Relaxed structures from a DFT study of an ordered alloy with B on 1 of 16 Si sites in Si (Fd-3m); neutral Si15B cell of symmetry F-43m, in shear on (111) along [11-2]

They can include metastable forms, forms that only their symmetry keeps from distorting, and reference structures, such as a clean host or a free molecule. Many lattices were held, and may come from another functional.

The crystal with its guest (Si15B), relaxed in r2SCAN with the lattice free:
{"group": "F-43m", "cell": {"a": 10.68}, "sites": [["B", "4a", 0, 0, 0], ["Si", "4b", 0, 0, 0.5], ["Si", "16e", 0.1136, 0.1136, 0.8864], ["Si", "16e", 0.1262, 0.1262, 0.3738], ["Si", "24g", 0.0038, 0.25, 0.75]]}

The crystal with its guest (Si15B), relaxed in r2SCAN with its shear strain held at 1.4% and its other strains free:
{"group": "Cm", "cell": {"a": 13.02, "b": 7.563, "c": 7.598, "beta": 125.5}, "sites": [["B", "2a", 0.4999, 0.5, 0.9998], ["Si", "2a", 0.0038, 0.5, 0.0035], ["Si", "2a", 0.3741, 0, 0.6267], ["Si", "2a", 0.3741, 0, 0.1221], ["Si", "2a", 0.3865, 0.5, 0.6596], ["Si", "2a", 0.3866, 0.5, 0.1138], ["Si", "2a", 0.4958, 0.5, 0.4955], ["Si", "2a", 0.4998, 0, 0.4996], ["Si", "4b", 0.1138, 0.2271, 0.114], ["Si", "4b", 0.1263, 0.2475, 0.6266], ["Si", "4b", 0.2498, 0.2538, 0.0033], ["Si", "4b", 0.2498, 0.2538, 0.4958]]}

The crystal with its guest (Si15B), relaxed in r2SCAN with its shear strain held at 3.5% and its other strains free:
{"group": "Cm", "cell": {"a": 12.932, "b": 7.58, "c": 7.667, "beta": 125.87}, "sites": [["B", "2a", 0.4998, 0.5, 0.9993], ["Si", "2a", 0.0036, 0.5, 0.003], ["Si", "2a", 0.3745, 0, 0.6276], ["Si", "2a", 0.3746, 0, 0.123], ["Si", "2a", 0.3867, 0.5, 0.6603], ["Si", "2a", 0.3868, 0.5, 0.1142], ["Si", "2a", 0.4951, 0.5, 0.4945], ["Si", "2a", 0.4995, 0, 0.499], ["Si", "4b", 0.1141, 0.227, 0.1146], ["Si", "4b", 0.1266, 0.2474, 0.6273], ["Si", "4b", 0.2495, 0.2537, 0.0024], ["Si", "4b", 0.2495, 0.2537, 0.4953]]}

The crystal with its guest (Si15B), relaxed in r2SCAN with its shear strain held at 7% and its other strains free:
{"group": "Cm", "cell": {"a": 12.792, "b": 7.613, "c": 7.781, "beta": 126.61}, "sites": [["B", "2a", 0.4996, 0.5, 0.9989], ["Si", "2a", 0.0036, 0.5, 0.0025], ["Si", "2a", 0.375, 0, 0.6288], ["Si", "2a", 0.3752, 0, 0.1241], ["Si", "2a", 0.387, 0.5, 0.1146], ["Si", "2a", 0.387, 0.5, 0.6611], ["Si", "2a", 0.4942, 0.5, 0.4931], ["Si", "2a", 0.4992, 0, 0.4983], ["Si", "4b", 0.1146, 0.227, 0.1154], ["Si", "4b", 0.1269, 0.2471, 0.628], ["Si", "4b", 0.249, 0.2535, 0.0012], ["Si", "4b", 0.2491, 0.2536, 0.4947]]}

The crystal with its guest (Si15B), relaxed in r2SCAN with its shear strain held at 10.5% and its other strains free:
{"group": "Cm", "cell": {"a": 12.665, "b": 7.654, "c": 7.894, "beta": 127.47}, "sites": [["B", "2a", 0.0001, 0, 0.001], ["Si", "2a", 0.0012, 0.5, 0.5022], ["Si", "2a", 0.0067, 0, 0.508], ["Si", "2a", 0.1129, 0, 0.8853], ["Si", "2a", 0.1129, 0, 0.3383], ["Si", "2a", 0.1244, 0.5, 0.8753], ["Si", "2a", 0.1246, 0.5, 0.3705], ["Si", "2a", 0.4964, 0, 0.9977], ["Si", "4b", 0.2511, 0.2465, 0.5054], ["Si", "4b", 0.2513, 0.2466, 0.9997], ["Si", "4b", 0.373, 0.253, 0.3717], ["Si", "4b", 0.385, 0.273, 0.884]]}

The crystal with its guest (Si15B), relaxed in r2SCAN with its shear strain held at 14% and its other strains free:
{"group": "Cm", "cell": {"a": 12.562, "b": 7.686, "c": 8.013, "beta": 128.44}, "sites": [["B", "2a", 0.5, 0.5, 0.9991], ["Si", "2a", 0.0034, 0.5, 0.0021], ["Si", "2a", 0.376, 0, 0.6301], ["Si", "2a", 0.3762, 0, 0.1254], ["Si", "2a", 0.3874, 0.5, 0.1149], ["Si", "2a", 0.3875, 0.5, 0.6623], ["Si", "2a", 0.4924, 0.5, 0.4909], ["Si", "2a", 0.4984, 0, 0.4973], ["Si", "4b", 0.1154, 0.227, 0.1166], ["Si", "4b", 0.1272, 0.247, 0.6286], ["Si", "4b", 0.2482, 0.2533, 0.9994], ["Si", "4b", 0.2485, 0.2534, 0.4944]]}

The crystal with its guest (Si15B), relaxed in r2SCAN with its shear strain held at 17.5% and its other strains free:
{"group": "Cm", "cell": {"a": 12.481, "b": 7.719, "c": 8.134, "beta": 129.55}, "sites": [["B", "2a", 0.0001, 0, 0.9995], ["Si", "2a", 0.0033, 0.5, 0.002], ["Si", "2a", 0.3766, 0, 0.6305], ["Si", "2a", 0.3767, 0, 0.1257], ["Si", "2a", 0.3879, 0.5, 0.115], ["Si", "2a", 0.388, 0.5, 0.663], ["Si", "2a", 0.4914, 0.5, 0.4901], ["Si", "2a", 0.4978, 0, 0.4968], ["Si", "4b", 0.1159, 0.2271, 0.1169], ["Si", "4b", 0.1275, 0.2469, 0.6287], ["Si", "4b", 0.2477, 0.2532, 0.9988], ["Si", "4b", 0.248, 0.2533, 0.4944]]}

The crystal with its guest (Si15B), relaxed in r2SCAN with its shear strain held at 21% and its other strains free:
{"group": "Cm", "cell": {"a": 12.419, "b": 7.744, "c": 8.256, "beta": 130.74}, "sites": [["B", "2a", 0.0005, 0, 0], ["Si", "2a", 0.003, 0.5, 0.0021], ["Si", "2a", 0.3774, 0, 0.631], ["Si", "2a", 0.3774, 0, 0.1262], ["Si", "2a", 0.3885, 0.5, 0.1149], ["Si", "2a", 0.3886, 0.5, 0.6639], ["Si", "2a", 0.4902, 0.5, 0.4892], ["Si", "2a", 0.497, 0, 0.4963], ["Si", "4b", 0.1166, 0.2272, 0.1173], ["Si", "4b", 0.1278, 0.2468, 0.6286], ["Si", "4b", 0.247, 0.2532, 0.998], ["Si", "4b", 0.2474, 0.2533, 0.4943]]}

The crystal with its guest (Si15B), relaxed in r2SCAN with its shear strain held at 24.5% and its other strains free:
{"group": "Cm", "cell": {"a": 12.358, "b": 7.764, "c": 8.376, "beta": 131.92}, "sites": [["B", "2a", 0.4992, 0.5, 0.9997], ["Si", "2a", 0.0038, 0.5, 0.5044], ["Si", "2a", 0.0117, 0, 0.5126], ["Si", "2a", 0.1105, 0, 0.3348], ["Si", "2a", 0.1107, 0, 0.885], ["Si", "2a", 0.1215, 0.5, 0.8728], ["Si", "2a", 0.1215, 0.5, 0.3682], ["Si", "2a", 0.4973, 0, 0.998], ["Si", "4b", 0.2535, 0.2468, 0.506], ["Si", "4b", 0.2538, 0.2469, 0.003], ["Si", "4b", 0.3719, 0.2534, 0.3712], ["Si", "4b", 0.3827, 0.273, 0.882]]}

The crystal with its guest (Si15B), relaxed in r2SCAN with its shear strain held at 28% and its other strains free:
{"group": "Cm", "cell": {"a": 12.307, "b": 7.777, "c": 8.494, "beta": 133.13}, "sites": [["B", "2a", 0.001, 0, 0.0007], ["Si", "2a", 0.0022, 0.5, 0.0017], ["Si", "2a", 0.3799, 0, 0.6328], ["Si", "2a", 0.3799, 0, 0.1285], ["Si", "2a", 0.3905, 0.5, 0.1151], ["Si", "2a", 0.3906, 0.5, 0.6672], ["Si", "2a", 0.4858, 0.5, 0.4849], ["Si", "2a", 0.4951, 0, 0.4947], ["Si", "4b", 0.1184, 0.227, 0.1189], ["Si", "4b", 0.1286, 0.2462, 0.6291], ["Si", "4b", 0.2451, 0.253, 0.9956], ["Si", "4b", 0.2454, 0.2531, 0.4935]]}

The crystal with its guest (Si15B), relaxed in r2SCAN with its shear strain held at 31.5% and its other strains free:
{"group": "Cm", "cell": {"a": 12.275, "b": 7.784, "c": 8.616, "beta": 134.38}, "sites": [["B", "2a", 0.0011, 0, 0.0009], ["Si", "2a", 0.0016, 0.5, 0.0014], ["Si", "2a", 0.3814, 0, 0.1296], ["Si", "2a", 0.3816, 0, 0.6341], ["Si", "2a", 0.3917, 0.5, 0.6691], ["Si", "2a", 0.3918, 0.5, 0.115], ["Si", "2a", 0.4828, 0.5, 0.4822], ["Si", "2a", 0.4939, 0, 0.4937], ["Si", "4b", 0.1198, 0.2271, 0.1201], ["Si", "4b", 0.1292, 0.2457, 0.6295], ["Si", "4b", 0.2439, 0.2529, 0.9944], ["Si", "4b", 0.2441, 0.2529, 0.4931]]}

The crystal with its guest (Si15B), relaxed in r2SCAN with its shear strain held at 38.5% and its other strains free:
{"group": "Cm", "cell": {"a": 12.105, "b": 7.814, "c": 8.349, "beta": 133.02}, "sites": [["B", "2a", 0.0001, 0, 0.9987], ["Si", "2a", 0.0003, 0, 0.5089], ["Si", "2a", 0.0004, 0.5, 0.9997], ["Si", "2a", 0.0017, 0.5, 0.5271], ["Si", "2a", 0.218, 0, 0.3242], ["Si", "2a", 0.2468, 0.5, 0.3612], ["Si", "2a", 0.2515, 0, 0.8657], ["Si", "2a", 0.2806, 0.5, 0.887], ["Si", "4b", 0.2506, 0.2475, 0.5089], ["Si", "4b", 0.2507, 0.2521, 0.0094], ["Si", "4b", 0.4993, 0.2443, 0.3692], ["Si", "4b", 0.4996, 0.273, 0.8763]]}

The crystal with its guest (Si15B), relaxed in r2SCAN with its shear strain held at 35% and its other strains free:
{"group": "Cm", "cell": {"a": 12.215, "b": 7.796, "c": 8.564, "beta": 134.34}, "sites": [["B", "2a", 0.5, 0.5, 0.001], ["Si", "2a", 0.2214, 0, 0.114], ["Si", "2a", 0.248, 0.5, 0.1313], ["Si", "2a", 0.2525, 0, 0.6363], ["Si", "2a", 0.279, 0.5, 0.6715], ["Si", "2a", 0.4996, 0, 0.4788], ["Si", "2a", 0.4998, 0.5, 0.4925], ["Si", "2a", 0.5, 0, 0.0011], ["Si", "4b", 0.0001, 0.2549, 0.6298], ["Si", "4b", 0.0002, 0.227, 0.1216], ["Si", "4b", 0.2494, 0.2526, 0.4924], ["Si", "4b", 0.2501, 0.2473, 0.9928]]}

The crystal with its guest (Si15B), relaxed in r2SCAN with its shear strain held at 42% and its other strains free:
{"group": "Cm", "cell": {"a": 12.127, "b": 7.689, "c": 8.316, "beta": 131.36}, "sites": [["B", "2a", 0.4872, 0.5, 0.9787], ["Si", "2a", 0.0086, 0, 0.539], ["Si", "2a", 0.0592, 0.5, 0.5704], ["Si", "2a", 0.1684, 0, 0.2893], ["Si", "2a", 0.2393, 0.5, 0.3277], ["Si", "2a", 0.2548, 0, 0.8798], ["Si", "2a", 0.2923, 0.5, 0.9074], ["Si", "2a", 0.4925, 0, 0.9873], ["Si", "4b", 0.0006, 0.25, 0.3772], ["Si", "4b", 0.2501, 0.2523, 0.4948], ["Si", "4b", 0.257, 0.2531, 0.0325], ["Si", "4b", 0.4912, 0.271, 0.8557]]}

The crystal with its guest (Si15B), relaxed in PBEsol with the lattice free:
{"group": "F-43m", "cell": {"a": 10.663}, "sites": [["B", "4a", 0, 0, 0], ["Si", "4b", 0, 0, 0.5], ["Si", "16e", 0.1129, 0.1129, 0.8871], ["Si", "16e", 0.1264, 0.1264, 0.3736], ["Si", "24g", 0.0046, 0.25, 0.75]]}

The crystal with its guest (Si15B), relaxed in PBEsol with its shear strain held at 1.4% and its other strains free:
{"group": "Cm", "cell": {"a": 12.999, "b": 7.551, "c": 7.586, "beta": 125.5}, "sites": [["B", "2a", 0.4999, 0.5, 0.9997], ["Si", "2a", 0.0046, 0.5, 0.0043], ["Si", "2a", 0.3739, 0, 0.627], ["Si", "2a", 0.3739, 0, 0.1214], ["Si", "2a", 0.3872, 0.5, 0.6616], ["Si", "2a", 0.3872, 0.5, 0.1132], ["Si", "2a", 0.4949, 0.5, 0.4947], ["Si", "2a", 0.4998, 0, 0.4996], ["Si", "4b", 0.1132, 0.2258, 0.1134], ["Si", "4b", 0.1266, 0.247, 0.6268], ["Si", "4b", 0.2498, 0.2546, 0.004], ["Si", "4b", 0.2498, 0.2546, 0.495]]}

The crystal with its guest (Si15B), relaxed in PBEsol with its shear strain held at 3.5% and its other strains free:
{"group": "Cm", "cell": {"a": 12.909, "b": 7.568, "c": 7.654, "beta": 125.87}, "sites": [["B", "2a", 0.4997, 0.5, 0.9992], ["Si", "2a", 0.0045, 0.5, 0.0038], ["Si", "2a", 0.3743, 0, 0.628], ["Si", "2a", 0.3744, 0, 0.1224], ["Si", "2a", 0.3873, 0.5, 0.6622], ["Si", "2a", 0.3874, 0.5, 0.1135], ["Si", "2a", 0.4942, 0.5, 0.4936], ["Si", "2a", 0.4996, 0, 0.499], ["Si", "4b", 0.1135, 0.2258, 0.114], ["Si", "4b", 0.1268, 0.2468, 0.6275], ["Si", "4b", 0.2495, 0.2545, 0.0031], ["Si", "4b", 0.2495, 0.2545, 0.4945]]}

The crystal with its guest (Si15B), relaxed in PBEsol with its shear strain held at 7% and its other strains free:
{"group": "Cm", "cell": {"a": 12.769, "b": 7.602, "c": 7.767, "beta": 126.61}, "sites": [["B", "2a", 0.4996, 0.5, 0.9988], ["Si", "2a", 0.0044, 0.5, 0.0033], ["Si", "2a", 0.3749, 0, 0.6292], ["Si", "2a", 0.3752, 0, 0.1236], ["Si", "2a", 0.3876, 0.5, 0.6631], ["Si", "2a", 0.3877, 0.5, 0.1139], ["Si", "2a", 0.4931, 0.5, 0.492], ["Si", "2a", 0.4992, 0, 0.4983], ["Si", "4b", 0.1141, 0.2257, 0.1149], ["Si", "4b", 0.1271, 0.2465, 0.6283], ["Si", "4b", 0.249, 0.2543, 0.0019], ["Si", "4b", 0.2491, 0.2544, 0.4939]]}

The crystal with its guest (Si15B), relaxed in PBEsol with its shear strain held at 10.5% and its other strains free:
{"group": "Cm", "cell": {"a": 12.64, "b": 7.643, "c": 7.879, "beta": 127.47}, "sites": [["B", "2a", 0.4997, 0.5, 0.9988], ["Si", "2a", 0.0044, 0.5, 0.0031], ["Si", "2a", 0.3753, 0, 0.63], ["Si", "2a", 0.3756, 0, 0.1243], ["Si", "2a", 0.3879, 0.5, 0.6639], ["Si", "2a", 0.3879, 0.5, 0.114], ["Si", "2a", 0.4922, 0.5, 0.4908], ["Si", "2a", 0.4989, 0, 0.4978], ["Si", "4b", 0.1145, 0.2257, 0.1155], ["Si", "4b", 0.1272, 0.2463, 0.6285], ["Si", "4b", 0.2486, 0.2542, 0.0009], ["Si", "4b", 0.2488, 0.2543, 0.4937]]}

The crystal with its guest (Si15B), relaxed in PBEsol with its shear strain held at 14% and its other strains free:
{"group": "Cm", "cell": {"a": 12.535, "b": 7.676, "c": 7.996, "beta": 128.46}, "sites": [["B", "2a", 0.4998, 0.5, 0.9989], ["Si", "2a", 0.0042, 0.5, 0.0028], ["Si", "2a", 0.3759, 0, 0.6306], ["Si", "2a", 0.3761, 0, 0.1249], ["Si", "2a", 0.3884, 0.5, 0.6647], ["Si", "2a", 0.3884, 0.5, 0.1143], ["Si", "2a", 0.4911, 0.5, 0.4896], ["Si", "2a", 0.4983, 0, 0.4971], ["Si", "4b", 0.1151, 0.2257, 0.1163], ["Si", "4b", 0.1274, 0.2463, 0.6287], ["Si", "4b", 0.248, 0.2541, 0.9999], ["Si", "4b", 0.2484, 0.2543, 0.4935]]}

The crystal with its guest (Si15B), relaxed in PBEsol with its shear strain held at 17.5% and its other strains free:
{"group": "Cm", "cell": {"a": 12.452, "b": 7.705, "c": 8.113, "beta": 129.6}, "sites": [["B", "2a", 0.0001, 0, 0.9994], ["Si", "2a", 0.004, 0.5, 0.0029], ["Si", "2a", 0.3767, 0, 0.6312], ["Si", "2a", 0.3768, 0, 0.1253], ["Si", "2a", 0.3891, 0.5, 0.1144], ["Si", "2a", 0.3892, 0.5, 0.6661], ["Si", "2a", 0.4896, 0.5, 0.4883], ["Si", "2a", 0.4974, 0, 0.4964], ["Si", "4b", 0.1158, 0.2258, 0.1168], ["Si", "4b", 0.1276, 0.2461, 0.6287], ["Si", "4b", 0.2474, 0.2542, 0.9991], ["Si", "4b", 0.2478, 0.2543, 0.4935]]}

The crystal with its guest (Si15B), relaxed in PBEsol with its shear strain held at 21% and its other strains free:
{"group": "Cm", "cell": {"a": 12.382, "b": 7.727, "c": 8.23, "beta": 130.8}, "sites": [["B", "2a", 0.0003, 0, 0.9998], ["Si", "2a", 0.0037, 0.5, 0.003], ["Si", "2a", 0.3777, 0, 0.1261], ["Si", "2a", 0.3778, 0, 0.632], ["Si", "2a", 0.3901, 0.5, 0.1144], ["Si", "2a", 0.3904, 0.5, 0.6678], ["Si", "2a", 0.4873, 0.5, 0.4864], ["Si", "2a", 0.4965, 0, 0.4958], ["Si", "4b", 0.1167, 0.2258, 0.1174], ["Si", "4b", 0.1279, 0.2458, 0.6286], ["Si", "4b", 0.2465, 0.2542, 0.998], ["Si", "4b", 0.247, 0.2544, 0.4932]]}

The crystal with its guest (Si15B), relaxed in PBEsol with its shear strain held at 24.5% and its other strains free:
{"group": "Cm", "cell": {"a": 12.315, "b": 7.731, "c": 8.347, "beta": 131.96}, "sites": [["B", "2a", 0.0007, 0, 0.0003], ["Si", "2a", 0.0032, 0.5, 0.0024], ["Si", "2a", 0.3791, 0, 0.633], ["Si", "2a", 0.3792, 0, 0.1275], ["Si", "2a", 0.3917, 0.5, 0.1147], ["Si", "2a", 0.3918, 0.5, 0.6704], ["Si", "2a", 0.4838, 0.5, 0.4829], ["Si", "2a", 0.4952, 0, 0.4948], ["Si", "4b", 0.1182, 0.2257, 0.1189], ["Si", "4b", 0.1283, 0.2451, 0.6289], ["Si", "4b", 0.2453, 0.2543, 0.9964], ["Si", "4b", 0.2458, 0.2544, 0.4928]]}

The crystal with its guest (Si15B), relaxed in PBEsol with its shear strain held at 22.75% and its other strains free:
{"group": "Cm", "cell": {"a": 12.347, "b": 7.732, "c": 8.288, "beta": 131.39}, "sites": [["B", "2a", 0.0005, 0, 0.0001], ["Si", "2a", 0.0035, 0.5, 0.0028], ["Si", "2a", 0.3784, 0, 0.6325], ["Si", "2a", 0.3784, 0, 0.1267], ["Si", "2a", 0.3909, 0.5, 0.1145], ["Si", "2a", 0.3911, 0.5, 0.6691], ["Si", "2a", 0.4856, 0.5, 0.4847], ["Si", "2a", 0.4959, 0, 0.4954], ["Si", "4b", 0.1174, 0.2257, 0.1181], ["Si", "4b", 0.128, 0.2455, 0.6286], ["Si", "4b", 0.246, 0.2543, 0.9973], ["Si", "4b", 0.2464, 0.2544, 0.4931]]}

The crystal with its guest (Si15B), relaxed in PBEsol with its shear strain held at 23.63% and its other strains free:
{"group": "Cm", "cell": {"a": 12.33, "b": 7.732, "c": 8.317, "beta": 131.67}, "sites": [["B", "2a", 0.4994, 0.5, 0.9998], ["Si", "2a", 0.0044, 0.5, 0.5049], ["Si", "2a", 0.0154, 0, 0.5163], ["Si", "2a", 0.1086, 0, 0.3302], ["Si", "2a", 0.1087, 0, 0.8854], ["Si", "2a", 0.1212, 0.5, 0.3672], ["Si", "2a", 0.1212, 0.5, 0.8729], ["Si", "2a", 0.4966, 0, 0.9973], ["Si", "4b", 0.2539, 0.2456, 0.507], ["Si", "4b", 0.2544, 0.2457, 0.0032], ["Si", "4b", 0.3719, 0.2547, 0.3713], ["Si", "4b", 0.3821, 0.2743, 0.8814]]}

The crystal with its guest (Si15B), relaxed in PBEsol with its shear strain held at 31.5% and its other strains free:
{"group": "Cm", "cell": {"a": 12.212, "b": 7.768, "c": 8.574, "beta": 134.45}, "sites": [["B", "2a", 0.0016, 0, 0.0015], ["Si", "2a", 0.0027, 0.5, 0.0026], ["Si", "2a", 0.3821, 0, 0.1297], ["Si", "2a", 0.3822, 0, 0.6352], ["Si", "2a", 0.394, 0.5, 0.6745], ["Si", "2a", 0.394, 0.5, 0.1138], ["Si", "2a", 0.4761, 0.5, 0.4757], ["Si", "2a", 0.4934, 0, 0.4934], ["Si", "4b", 0.1215, 0.2258, 0.1216], ["Si", "4b", 0.1286, 0.2435, 0.6287], ["Si", "4b", 0.2434, 0.2541, 0.9941], ["Si", "4b", 0.2436, 0.2541, 0.4924]]}

The crystal with its guest (Si15B), relaxed in PBEsol with its shear strain held at 35% and its other strains free:
{"group": "Cm", "cell": {"a": 12.141, "b": 7.768, "c": 8.504, "beta": 134.3}, "sites": [["B", "2a", 0.5, 0.5, 0.0016], ["Si", "2a", 0.2176, 0, 0.1127], ["Si", "2a", 0.2476, 0.5, 0.1329], ["Si", "2a", 0.2529, 0, 0.638], ["Si", "2a", 0.2827, 0.5, 0.6781], ["Si", "2a", 0.4996, 0, 0.4685], ["Si", "2a", 0.4999, 0, 0.0027], ["Si", "2a", 0.4999, 0.5, 0.4927], ["Si", "4b", 0.0001, 0.2584, 0.6288], ["Si", "4b", 0.0002, 0.2256, 0.1242], ["Si", "4b", 0.2495, 0.2537, 0.4915], ["Si", "4b", 0.2501, 0.2465, 0.9919]]}

The crystal with its guest (Si15B), relaxed in PBEsol with its shear strain held at 28% and its other strains free:
{"group": "Cm", "cell": {"a": 12.263, "b": 7.745, "c": 8.464, "beta": 133.18}, "sites": [["B", "2a", 0.0011, 0, 0.0008], ["Si", "2a", 0.0029, 0.5, 0.0023], ["Si", "2a", 0.3804, 0, 0.6339], ["Si", "2a", 0.381, 0, 0.129], ["Si", "2a", 0.3927, 0.5, 0.1143], ["Si", "2a", 0.393, 0.5, 0.6724], ["Si", "2a", 0.4802, 0.5, 0.4794], ["Si", "2a", 0.4943, 0, 0.4941], ["Si", "4b", 0.1198, 0.2258, 0.1202], ["Si", "4b", 0.1285, 0.2444, 0.629], ["Si", "4b", 0.2444, 0.2541, 0.9952], ["Si", "4b", 0.2445, 0.2544, 0.4925]]}

The crystal with its guest (Si15B), relaxed in RPBE with the lattice free:
{"group": "F-43m", "cell": {"a": 10.788}, "sites": [["B", "4a", 0, 0, 0], ["Si", "4b", 0, 0, 0.5], ["Si", "16e", 0.1134, 0.1134, 0.1134], ["Si", "16e", 0.1262, 0.1262, 0.6262], ["Si", "24g", 0.0039, 0.25, 0.25]]}

The crystal with its guest (Si15B), relaxed in RPBE with its shear strain held at 1.4% and its other strains free:
{"group": "Cm", "cell": {"a": 13.152, "b": 7.64, "c": 7.675, "beta": 125.5}, "sites": [["B", "2a", 0.0001, 0, 0.0002], ["Si", "2a", 0.0002, 0.5, 0.5004], ["Si", "2a", 0.0043, 0, 0.5045], ["Si", "2a", 0.1133, 0, 0.8863], ["Si", "2a", 0.1133, 0, 0.34], ["Si", "2a", 0.1259, 0.5, 0.8781], ["Si", "2a", 0.126, 0.5, 0.3732], ["Si", "2a", 0.4962, 0, 0.9964], ["Si", "4b", 0.2502, 0.2461, 0.5042], ["Si", "4b", 0.2502, 0.2462, 0.9967], ["Si", "4b", 0.3736, 0.2525, 0.3734], ["Si", "4b", 0.3864, 0.2732, 0.8862]]}

The crystal with its guest (Si15B), relaxed in RPBE with its shear strain held at 3.5% and its other strains free:
{"group": "Cm", "cell": {"a": 13.062, "b": 7.657, "c": 7.744, "beta": 125.88}, "sites": [["B", "2a", 0.0002, 0, 0.0006], ["Si", "2a", 0.0004, 0.5, 0.5009], ["Si", "2a", 0.0049, 0, 0.5055], ["Si", "2a", 0.1131, 0, 0.886], ["Si", "2a", 0.1132, 0, 0.3393], ["Si", "2a", 0.1255, 0.5, 0.8772], ["Si", "2a", 0.1256, 0.5, 0.3724], ["Si", "2a", 0.4963, 0, 0.9969], ["Si", "4b", 0.2505, 0.2462, 0.5047], ["Si", "4b", 0.2505, 0.2462, 0.9975], ["Si", "4b", 0.3734, 0.2527, 0.3727], ["Si", "4b", 0.386, 0.2732, 0.8856]]}

The crystal with its guest (Si15B), relaxed in RPBE with its shear strain held at 7% and its other strains free:
{"group": "Cm", "cell": {"a": 12.922, "b": 7.69, "c": 7.859, "beta": 126.62}, "sites": [["B", "2a", 0.4997, 0.5, 0.9989], ["Si", "2a", 0.0036, 0.5, 0.0026], ["Si", "2a", 0.3749, 0, 0.6287], ["Si", "2a", 0.3751, 0, 0.1238], ["Si", "2a", 0.3871, 0.5, 0.1143], ["Si", "2a", 0.3872, 0.5, 0.6616], ["Si", "2a", 0.4942, 0.5, 0.4932], ["Si", "2a", 0.4992, 0, 0.4983], ["Si", "4b", 0.1144, 0.2267, 0.1152], ["Si", "4b", 0.1269, 0.2471, 0.6279], ["Si", "4b", 0.249, 0.2536, 0.0013], ["Si", "4b", 0.2492, 0.2537, 0.4948]]}

The crystal with its guest (Si15B), relaxed in RPBE with its shear strain held at 10.5% and its other strains free:
{"group": "Cm", "cell": {"a": 12.794, "b": 7.73, "c": 7.974, "beta": 127.48}, "sites": [["B", "2a", 0.4998, 0.5, 0.9991], ["Si", "2a", 0.0036, 0.5, 0.0024], ["Si", "2a", 0.3753, 0, 0.6294], ["Si", "2a", 0.3755, 0, 0.1245], ["Si", "2a", 0.3873, 0.5, 0.1144], ["Si", "2a", 0.3873, 0.5, 0.6622], ["Si", "2a", 0.4933, 0.5, 0.492], ["Si", "2a", 0.4988, 0, 0.4978], ["Si", "4b", 0.1148, 0.2267, 0.1158], ["Si", "4b", 0.127, 0.2469, 0.6283], ["Si", "4b", 0.2487, 0.2535, 0.0005], ["Si", "4b", 0.2489, 0.2536, 0.4946]]}

The crystal with its guest (Si15B), relaxed in RPBE with its shear strain held at 14% and its other strains free:
{"group": "Cm", "cell": {"a": 12.689, "b": 7.763, "c": 8.093, "beta": 128.45}, "sites": [["B", "2a", 0.5, 0.5, 0.9992], ["Si", "2a", 0.0035, 0.5, 0.0022], ["Si", "2a", 0.3759, 0, 0.63], ["Si", "2a", 0.3761, 0, 0.1252], ["Si", "2a", 0.3876, 0.5, 0.1146], ["Si", "2a", 0.3877, 0.5, 0.6629], ["Si", "2a", 0.4924, 0.5, 0.4909], ["Si", "2a", 0.4984, 0, 0.4973], ["Si", "4b", 0.1152, 0.2268, 0.1163], ["Si", "4b", 0.1272, 0.2469, 0.6286], ["Si", "4b", 0.2482, 0.2534, 0.9996], ["Si", "4b", 0.2485, 0.2535, 0.4944]]}

The crystal with its guest (Si15B), relaxed in RPBE with its shear strain held at 17.5% and its other strains free:
{"group": "Cm", "cell": {"a": 12.604, "b": 7.794, "c": 8.214, "beta": 129.55}, "sites": [["B", "2a", 0.4998, 0.5, 0.0004], ["Si", "2a", 0.0023, 0.5, 0.5033], ["Si", "2a", 0.0087, 0, 0.51], ["Si", "2a", 0.1118, 0, 0.3363], ["Si", "2a", 0.1118, 0, 0.8852], ["Si", "2a", 0.1234, 0.5, 0.8745], ["Si", "2a", 0.1234, 0.5, 0.3694], ["Si", "2a", 0.4967, 0, 0.9978], ["Si", "4b", 0.252, 0.2465, 0.5057], ["Si", "4b", 0.2523, 0.2466, 0.0012], ["Si", "4b", 0.3725, 0.2532, 0.3714], ["Si", "4b", 0.3842, 0.2732, 0.8833]]}

The crystal with its guest (Si15B), relaxed in RPBE with its shear strain held at 21% and its other strains free:
{"group": "Cm", "cell": {"a": 12.536, "b": 7.82, "c": 8.335, "beta": 130.74}, "sites": [["B", "2a", 0.4995, 0.5, 0.9999], ["Si", "2a", 0.0031, 0.5, 0.5039], ["Si", "2a", 0.0101, 0, 0.5112], ["Si", "2a", 0.111, 0, 0.3351], ["Si", "2a", 0.1111, 0, 0.8853], ["Si", "2a", 0.1226, 0.5, 0.874], ["Si", "2a", 0.1226, 0.5, 0.3689], ["Si", "2a", 0.4969, 0, 0.9978], ["Si", "4b", 0.2526, 0.2465, 0.5058], ["Si", "4b", 0.253, 0.2466, 0.0019], ["Si", "4b", 0.3723, 0.2533, 0.3714], ["Si", "4b", 0.3836, 0.2732, 0.8828]]}

The crystal with its guest (Si15B), relaxed in RPBE with its shear strain held at 24.5% and its other strains free:
{"group": "Cm", "cell": {"a": 12.467, "b": 7.84, "c": 8.451, "beta": 131.93}, "sites": [["B", "2a", 0.4992, 0.5, 0.9996], ["Si", "2a", 0.004, 0.5, 0.5045], ["Si", "2a", 0.0124, 0, 0.5133], ["Si", "2a", 0.11, 0, 0.3333], ["Si", "2a", 0.1101, 0, 0.8853], ["Si", "2a", 0.1214, 0.5, 0.8728], ["Si", "2a", 0.1215, 0.5, 0.368], ["Si", "2a", 0.4972, 0, 0.9979], ["Si", "4b", 0.2535, 0.2466, 0.5062], ["Si", "4b", 0.2539, 0.2467, 0.003], ["Si", "4b", 0.3719, 0.2536, 0.3713], ["Si", "4b", 0.3827, 0.2733, 0.8821]]}

The crystal with its guest (Si15B), relaxed in RPBE with its shear strain held at 28% and its other strains free:
{"group": "Cm", "cell": {"a": 12.41, "b": 7.847, "c": 8.569, "beta": 133.13}, "sites": [["B", "2a", 0.001, 0, 0.0007], ["Si", "2a", 0.0023, 0.5, 0.0017], ["Si", "2a", 0.38, 0, 0.6331], ["Si", "2a", 0.38, 0, 0.1285], ["Si", "2a", 0.3913, 0.5, 0.1148], ["Si", "2a", 0.3914, 0.5, 0.6692], ["Si", "2a", 0.4845, 0.5, 0.4835], ["Si", "2a", 0.4947, 0, 0.4944], ["Si", "4b", 0.1187, 0.2266, 0.1192], ["Si", "4b", 0.1285, 0.2459, 0.6291], ["Si", "4b", 0.2449, 0.2533, 0.9955], ["Si", "4b", 0.2452, 0.2534, 0.4933]]}
